Relaxed surfaces of PrIn2Sn (P4/mmm)

Miller indices refer to the conventional cell with roughly a = 4.7 Å, c = 4.7 Å. A slab's termination, or an adsorbate's site, needn't be the most stable one. Unless it was free, the lattice is the bulk crystal's, which may come from another functional.

A (111) slab (6 In, 3 Pr and 3 Sn atoms), relaxed in RPBE:
12
Lattice="6.7044 0 0 3.3522 6.0022 0 0 0 21.1213" pbc="T T F"
In 1.76 2.987 7.63
In 4.944 2.987 7.63
Sn 3.352 0.1 7.722
Pr 0 0 7.916
In 1.676 1.129 10.561
In 5.028 1.129 10.561
Sn 3.352 4.13 10.561
Pr 6.704 4.13 10.561
Pr 3.352 2.258 13.205
Sn 6.704 2.158 13.399
In 4.944 5.273 13.491
In 8.464 5.273 13.491

A (111) slab with O added as an adsorbate (6 In, 1 O, 3 Pr and 3 Sn atoms), relaxed in RPBE with the first 8 atoms held:
13
Lattice="6.7044 0 0 3.3522 6.0022 0 0 0 21.1213" pbc="T T F"
In 1.76 2.987 6.38
In 4.944 2.987 6.38
Sn 3.352 0.1 6.472
Pr 0 0 6.666
In 1.676 1.129 9.311
In 5.028 1.129 9.311
Sn 3.352 4.13 9.311
Pr 6.704 4.13 9.311
Sn 6.703 2.274 12.077
Pr 3.352 2.457 12.086
In 5.069 5.528 12.316
In 8.337 5.522 12.302
O 3.351 4.431 13.156

A (111) slab with O added as an adsorbate (6 In, 1 O, 3 Pr and 3 Sn atoms), relaxed in RPBE with the first 8 atoms held:
13
Lattice="6.7044 0 0 3.3522 6.0022 0 0 0 21.1213" pbc="T T F"
In 1.76 2.987 6.38
In 4.944 2.987 6.38
Sn 3.352 0.1 6.472
Pr 0 0 6.666
In 1.676 1.129 9.311
In 5.028 1.129 9.311
Sn 3.352 4.13 9.311
Pr 6.704 4.13 9.311
Sn 6.705 2.047 11.934
Pr 3.353 2.216 12.101
In 4.93 5.16 12.492
In 8.475 5.154 12.497
O 3.353 0.238 13.198

A (111) slab with CO added as an adsorbate (1 C, 6 In, 1 O, 3 Pr and 3 Sn atoms), relaxed in RPBE with the first 8 atoms held:
14
Lattice="6.7044 0 0 3.3522 6.0022 0 0 0 21.1213" pbc="T T F"
In 1.76 2.987 6.38
In 4.944 2.987 6.38
Sn 3.352 0.1 6.472
Pr 0 0 6.666
In 1.676 1.129 9.311
In 5.028 1.129 9.311
Sn 3.352 4.13 9.311
Pr 6.704 4.13 9.311
Pr 3.351 2.276 11.991
Sn 6.704 2.145 12.098
In 4.952 5.276 12.25
In 8.457 5.276 12.25
C 3.347 2.741 14.592
O 3.346 2.957 15.722
